Relaxed surfaces of Co3Rh2Pd4 (Cm)

Miller indices refer to the conventional cell with roughly a = 4.7 Å, b = 8.1 Å, c = 6.7 Å, beta = 103.6°. A slab's termination, or an adsorbate's site, needn't be the most stable one. Unless it was free, the lattice is the bulk crystal's, which may come from another functional.

A (001) slab (6 Co, 8 Pd and 4 Rh atoms, net moment 20.2 μB), relaxed in r2SCAN with the first 9 atoms held:
18
Lattice="4.6856 0 0 -2.3428 4.0455 0 0 0 24.9613" pbc="T T F"
Pd -0.781 1.348 5.911
Pd 1.562 2.698 5.911
Rh 1.566 0 6.006
Co 0.061 0 7.982
Co 2.321 1.322 7.983
Co -0.022 2.724 7.983
Rh 1.561 0 10.018
Pd 3.907 1.343 10.067
Pd 1.564 2.703 10.067
Rh 0.015 0 12.423
Pd 2.344 1.342 12.395
Pd 0.002 2.703 12.395
Co 3.195 0 14.482
Co 0.756 1.319 14.479
Co 3.099 2.727 14.479
Rh 0.014 0 16.461
Pd 2.351 1.345 16.547
Pd 0.008 2.701 16.547

A (001) slab with O added as an adsorbate (18 Co, 1 O, 24 Pd and 12 Rh atoms, net moment 59.7 μB), relaxed in r2SCAN with the first 27 atoms held:
55
Lattice="0 8.0911 0 -7.0284 4.0455 0 0 0 24.9613" pbc="T T F"
Pd -0.781 1.348 5.911
Pd -3.123 2.698 5.911
Pd -3.123 5.393 5.911
Pd -5.466 6.743 5.911
Pd -0.781 6.743 5.911
Pd -5.466 9.439 5.911
Rh -5.462 4.046 6.006
Rh -0.777 4.046 6.006
Rh -3.119 8.091 6.006
Co -4.708 2.724 7.983
Co -0.022 2.724 7.983
Co -6.967 4.046 7.982
Co -2.282 4.046 7.982
Co -4.708 5.367 7.983
Co -0.022 5.367 7.983
Co -2.365 6.769 7.983
Co -4.625 8.091 7.982
Co -2.365 9.413 7.983
Rh -5.467 4.046 10.018
Rh -0.782 4.046 10.018
Rh -3.124 8.091 10.018
Pd -0.779 1.343 10.067
Pd -3.121 2.703 10.067
Pd -3.121 5.388 10.067
Pd -5.464 6.748 10.067
Pd -0.779 6.748 10.067
Pd -5.464 9.434 10.067
Pd -4.677 2.697 12.387
Rh -2.325 4.042 12.415
Pd -4.684 5.386 12.395
Pd -7.024 6.74 12.39
Pd -2.337 6.748 12.383
Rh -4.671 8.097 12.429
Pd -7.024 9.426 12.397
Pd -2.332 9.431 12.395
Rh -7.01 12.125 12.426
Co -1.591 2.749 14.491
Co -3.836 4.037 14.471
Co -6.302 5.347 14.493
Co -1.621 5.363 14.466
Co -3.911 6.77 14.464
Co -6.2 8.035 14.474
Co -1.478 8.09 14.498
Co -3.865 9.411 14.478
Co -6.27 10.842 14.458
Rh -4.692 8.123 16.405
Pd -4.697 2.725 16.516
Rh -2.348 4.073 16.462
Pd -4.666 5.41 16.538
Pd -0.01 5.421 16.501
Rh -7.024 4.055 16.565
Pd -2.361 6.743 16.553
Pd -7.005 6.797 16.613
Pd -2.387 9.448 16.621
O -0.699 1.23 17.867

A (001) slab with O added as an adsorbate (18 Co, 1 O, 24 Pd and 12 Rh atoms, net moment 59.9 μB), relaxed in r2SCAN with the first 27 atoms held:
55
Lattice="0 8.0911 0 -7.0284 4.0455 0 0 0 24.9613" pbc="T T F"
Pd -2.337 1.345 5.907
Pd -4.68 2.701 5.907
Pd -4.68 5.39 5.907
Pd -7.023 6.746 5.907
Pd -2.337 6.746 5.907
Pd -7.023 9.436 5.907
Rh -7.017 4.046 5.998
Rh -2.332 4.046 5.998
Rh -4.675 8.091 5.998
Co -1.588 2.723 7.977
Co -3.84 4.046 7.974
Co -6.273 5.368 7.977
Co -1.588 5.368 7.977
Co -3.93 6.769 7.977
Co -6.183 8.091 7.974
Co -1.497 8.091 7.974
Co -3.93 9.413 7.977
Co -6.273 10.814 7.977
Rh -7.016 4.046 10.022
Rh -2.331 4.046 10.022
Rh -4.673 8.091 10.022
Pd -4.685 2.704 10.067
Pd 0 2.704 10.067
Pd -4.685 5.387 10.067
Pd 0 5.387 10.067
Pd -2.342 6.75 10.067
Pd -2.342 9.433 10.067
Pd -0.773 1.349 12.393
Pd -3.12 2.698 12.391
Rh -5.455 4.049 12.44
Rh -0.787 4.049 12.436
Pd -3.12 5.4 12.391
Pd -0.773 6.749 12.392
Pd -5.466 6.751 12.394
Rh -3.133 8.094 12.428
Pd -5.467 9.438 12.395
Co -0.023 2.775 14.493
Co -6.979 4.049 14.463
Co -2.278 4.049 14.454
Co -0.023 5.324 14.493
Co -4.732 5.401 14.471
Co -2.35 6.801 14.463
Co -4.62 8.095 14.492
Co -2.35 9.389 14.463
Co -4.732 10.789 14.471
Rh -5.429 4.05 16.405
Pd -0.769 1.331 16.543
Pd -3.092 2.701 16.506
Pd -3.093 5.399 16.505
Pd -0.769 6.769 16.544
Rh -3.089 8.095 16.457
Rh -0.771 4.049 16.561
Pd -5.427 6.707 16.625
Pd -5.426 9.485 16.624
O -6.394 8.097 17.866

A (001) slab (18 Co, 24 Pd and 12 Rh atoms, net moment 59.8 μB), relaxed in r2SCAN with the first 27 atoms held:
54
Lattice="0 8.0911 0 -7.0284 4.0455 0 0 0 24.9613" pbc="T T F"
Pd -2.337 1.345 5.907
Pd -4.68 2.701 5.907
Pd -4.68 5.39 5.907
Pd -7.023 6.746 5.907
Pd -2.337 6.746 5.907
Pd -7.023 9.436 5.907
Rh -7.017 4.046 5.998
Rh -2.332 4.046 5.998
Rh -4.675 8.091 5.998
Co -1.588 2.723 7.977
Co -3.84 4.046 7.974
Co -6.273 5.368 7.977
Co -1.588 5.368 7.977
Co -3.93 6.769 7.977
Co -6.183 8.091 7.974
Co -1.497 8.091 7.974
Co -3.93 9.413 7.977
Co -6.273 10.814 7.977
Rh -7.016 4.046 10.022
Rh -2.331 4.046 10.022
Rh -4.673 8.091 10.022
Pd -4.685 2.704 10.067
Pd 0 2.704 10.067
Pd -4.685 5.387 10.067
Pd 0 5.387 10.067
Pd -2.342 6.75 10.067
Pd -2.342 9.433 10.067
Pd -0.777 1.344 12.387
Pd -3.123 2.702 12.389
Rh -5.468 4.045 12.433
Rh -0.781 4.046 12.428
Pd -3.12 5.391 12.387
Pd -5.466 6.747 12.398
Pd -0.778 6.747 12.387
Rh -3.125 8.092 12.429
Pd -5.47 9.435 12.391
Co -4.704 2.711 14.469
Co -0.046 2.734 14.469
Co -6.971 4.042 14.471
Co -2.292 4.05 14.473
Co -4.689 5.363 14.468
Co -0.05 5.365 14.471
Co -2.359 6.783 14.47
Co -4.614 8.107 14.468
Co -2.353 9.417 14.471
Rh -5.465 4.046 16.44
Rh -3.121 8.093 16.447
Pd -0.779 1.348 16.544
Pd -3.128 2.699 16.542
Rh -0.778 4.047 16.453
Pd -3.125 5.396 16.544
Pd -5.469 6.745 16.532
Pd -0.782 6.745 16.547
Pd -5.474 9.438 16.541
